Relaxed surfaces of ZnGeAl2Sb4 (P-42m)

Miller indices refer to the conventional cell with roughly a = 6.1 Å, c = 6.1 Å. A slab's termination, or an adsorbate's site, needn't be the most stable one. Unless it was free, the lattice is the bulk crystal's, which may come from another functional.

A (001) slab (12 Al, 6 Ge, 24 Sb and 6 Zn atoms), relaxed in r2SCAN+rVV10 with the first 24 atoms held:
48
Lattice="8.661 0 0 0 8.661 0 0 0 31.1172" pbc="T T F"
Sb 0 2.12 11.745
Sb 4.331 2.21 11.745
Sb 0 6.541 11.745
Sb 4.331 6.451 11.745
Zn 0 0 13.256
Ge 4.331 0 13.256
Ge 0 4.331 13.256
Zn 4.331 4.331 13.256
Sb 2.12 0 14.767
Sb 6.541 0 14.767
Sb 2.21 4.331 14.767
Sb 6.451 4.331 14.767
Al 2.165 2.165 16.314
Al 6.496 2.165 16.314
Al 2.165 6.496 16.314
Al 6.496 6.496 16.314
Sb 0 2.12 17.861
Sb 4.331 2.21 17.861
Sb 0 6.541 17.861
Sb 4.331 6.451 17.861
Zn 0 0 19.372
Ge 4.331 0 19.372
Ge 0 4.331 19.372
Zn 4.331 4.331 19.372
Ge 4.331 0.403 6.882
Zn 4.331 2.714 7.706
Zn 0 0.738 7.86
Ge 0 3.229 8.054
Sb 2.299 4.342 8.548
Sb 6.362 4.342 8.548
Sb 2.294 8.617 8.611
Sb 6.367 8.617 8.611
Al 2.172 2.115 10.189
Al 6.489 2.115 10.189
Al 2.17 6.479 10.188
Al 6.491 6.479 10.188
Sb 2.197 0.001 20.894
Sb 6.464 0.001 20.894
Sb 2.134 4.332 20.894
Sb 6.527 4.332 20.894
Al 2.17 2.167 22.464
Al 6.491 2.167 22.464
Al 2.16 6.498 22.465
Al 6.501 6.498 22.465
Sb 0 1.419 23.882
Sb 4.331 2.909 23.899
Sb 4.331 5.749 23.881
Sb 0 7.24 23.9

A (001) slab (12 Al, 6 Ge, 24 Sb and 6 Zn atoms), relaxed in r2SCAN+rVV10:
48
Lattice="6.1243 0 0 0 12.2485 0 0 0 32.6283" pbc="T T F"
Ge 4.419 9.553 7.934
Zn 5.919 11.71 7.988
Sb 4.565 1.575 8.376
Sb 0.941 5.202 8.436
Sb 1.942 10.422 8.667
Sb 4.928 7.154 8.911
Al 6.009 3.177 9.985
Al 3.162 0.13 10.113
Al 2.788 6.054 10.208
Al 0.092 9.23 10.262
Sb 1.451 1.618 11.57
Sb 4.459 4.569 11.688
Sb 4.635 10.833 11.751
Sb 1.513 7.671 11.877
Zn 0.057 0.106 13.187
Ge 2.97 3.033 13.239
Zn 5.996 6.086 13.19
Ge 3.104 9.267 13.29
Sb 4.6 1.522 14.73
Sb 1.426 4.635 14.72
Sb 4.605 7.641 14.763
Sb 1.511 10.832 14.752
Al 3.093 0.022 16.326
Al 6.045 3.111 16.293
Al 2.979 6.162 16.262
Al 0.012 9.222 16.272
Sb 1.449 1.52 17.787
Sb 4.565 4.724 17.827
Sb 1.454 7.648 17.859
Sb 4.645 10.731 17.871
Ge 2.958 3.146 19.243
Zn 6.019 6.23 19.42
Ge 3.081 9.145 19.37
Zn 0.071 12.216 19.37
Sb 4.553 1.578 20.626
Sb 1.448 4.687 20.823
Sb 1.592 10.705 20.907
Sb 4.584 7.698 21.06
Al 5.946 3.129 22.227
Al 3.24 0.05 22.306
Al 2.879 6.151 22.532
Al 0.07 9.267 22.587
Sb 1.143 1.248 23.62
Sb 4.17 4.158 23.954
Sb 5.187 11.481 24.115
Sb 1.536 7.726 24.251
Zn 5.984 5.859 24.494
Ge 3.402 1.61 25.104

A (110) slab (6 Al, 3 Ge, 12 Sb and 3 Zn atoms), relaxed in r2SCAN+rVV10 with the first 8 atoms held:
24
Lattice="6.1161 0 0 0 8.661 0 0 0 25.1515" pbc="T T F"
Ge 0 0 11.471
Sb 4.605 2.21 11.471
Zn 0 4.331 11.471
Sb 4.605 6.451 11.471
Al 3.058 2.165 13.636
Sb 1.511 4.331 13.591
Al 3.058 6.496 13.636
Sb 1.511 0 13.681
Sb 4.436 2.222 6.9
Sb 4.436 6.439 6.9
Zn 5.608 0 7.633
Ge 5.713 4.331 7.734
Al 3.116 2.132 9.243
Al 3.116 6.529 9.243
Sb 1.51 0 9.256
Sb 1.601 4.331 9.398
Sb 4.643 2.082 15.794
Ge 6.077 4.331 15.784
Sb 4.643 6.579 15.794
Zn 0.174 0 15.967
Al 2.608 2.16 17.468
Al 2.608 6.501 17.468
Sb 1.213 4.331 18.142
Sb 1.419 0 18.315

A (101) slab (6 Al, 3 Ge, 12 Sb and 3 Zn atoms), relaxed in r2SCAN+rVV10 with the first 8 atoms held:
24
Lattice="6.1243 0 0 0 8.6552 0 0 0 25.1442" pbc="T T F"
Ge 3.062 2.155 11.503
Sb 1.499 4.329 11.468
Al 3.062 6.483 11.503
Sb 1.499 8.637 11.538
Sb 4.625 2.117 13.677
Al 0 4.316 13.667
Sb 4.625 6.515 13.657
Zn 0 8.644 13.667
Sb 1.384 4.388 6.852
Sb 1.35 8.594 6.91
Al 2.585 2.177 7.701
Ge 2.682 6.466 7.708
Zn 0.115 4.286 9.243
Sb 4.643 2.194 9.324
Al 0.031 8.651 9.294
Sb 4.687 6.417 9.374
Sb 1.556 0.005 15.764
Ge 3.063 6.465 15.84
Al 3.156 2.158 15.942
Sb 1.518 4.292 15.863
Al 5.659 8.631 17.448
Zn 5.667 4.409 17.527
Sb 4.503 2.183 18.207
Sb 4.273 6.504 18.184

A (111) slab (6 Al, 3 Ge, 12 Sb and 3 Zn atoms), relaxed in r2SCAN+rVV10 with the first 8 atoms held:
24
Lattice="8.661 0 0 4.3305 7.494 0 0 0 22.2794" pbc="T T F"
Sb 2.21 1.256 10.732
Sb 6.451 1.256 10.732
Sb 4.331 4.947 10.748
Sb 8.661 5 10.674
Zn 4.331 2.489 11.605
Ge 8.661 2.489 11.605
Al 6.496 6.236 11.605
Al 10.826 6.236 11.605
Sb 2.266 3.594 6.935
Sb 6.395 3.594 6.935
Sb 4.331 7.276 6.919
Zn 8.661 4.584 7.922
Sb 8.661 7.226 7.93
Al 2.032 1.153 8.046
Al 6.629 1.153 8.046
Ge 4.331 4.855 8.08
Sb 4.331 2.245 14.309
Sb 6.607 6.274 14.318
Sb 10.716 6.274 14.318
Sb 8.661 2.397 14.418
Al 2.219 3.717 14.678
Al 6.442 3.717 14.678
Zn 4.331 7.342 14.688
Ge 8.661 7.383 15.724

A (113) slab (12 Al, 6 Ge, 24 Sb and 6 Zn atoms), relaxed in r2SCAN+rVV10 with the first 16 atoms held:
48
Lattice="8.661 0 0 4.3305 14.3592 0 0 0 23.98" pbc="T T F"
Zn 4.331 6.523 10.829
Ge 8.661 6.523 10.829
Al 6.496 13.703 10.829
Al 10.826 13.703 10.829
Sb 2.12 1.961 11.306
Sb 6.541 1.961 11.306
Sb 4.331 9.085 11.293
Sb 8.661 9.167 11.255
Ge 4.331 2.605 12.674
Zn 8.661 2.605 12.674
Al 6.496 9.785 12.674
Al 10.826 9.785 12.674
Sb 4.331 5.249 13.099
Sb 8.661 5.167 13.138
Sb 6.541 12.403 13.151
Sb 10.781 12.403 13.151
Sb 8.661 2.788 7.315
Sb 6.439 10.142 7.33
Sb 10.936 10.098 7.307
Sb 4.314 2.775 7.475
Zn 7.832 0.447 7.818
Al 9.974 7.749 7.796
Al 7.393 7.782 7.781
Ge 5.316 0.477 7.986
Zn 8.705 10.305 8.794
Al 2.076 3.188 8.9
Al 6.596 3.291 8.884
Ge 4.343 10.362 8.927
Sb 4.346 12.985 9.445
Sb 2.201 5.856 9.458
Sb 6.452 5.923 9.459
Sb 8.638 12.909 9.494
Al 2.116 5.65 14.586
Al 6.571 5.814 14.603
Ge 4.28 12.837 14.555
Zn 8.682 13.006 14.59
Sb 8.659 1.104 14.917
Sb 11.047 8.294 14.93
Sb 4.326 1.325 15.065
Sb 6.546 8.541 15.09
Ge 8.926 9.479 15.844
Al 2.032 2.402 15.881
Al 6.621 2.42 15.859
Zn 4.351 9.642 16.002
Sb 9.424 11.756 16.901
Sb 1.457 4.665 17.026
Sb 7.193 4.686 17.001
Sb 3.651 11.908 17.006
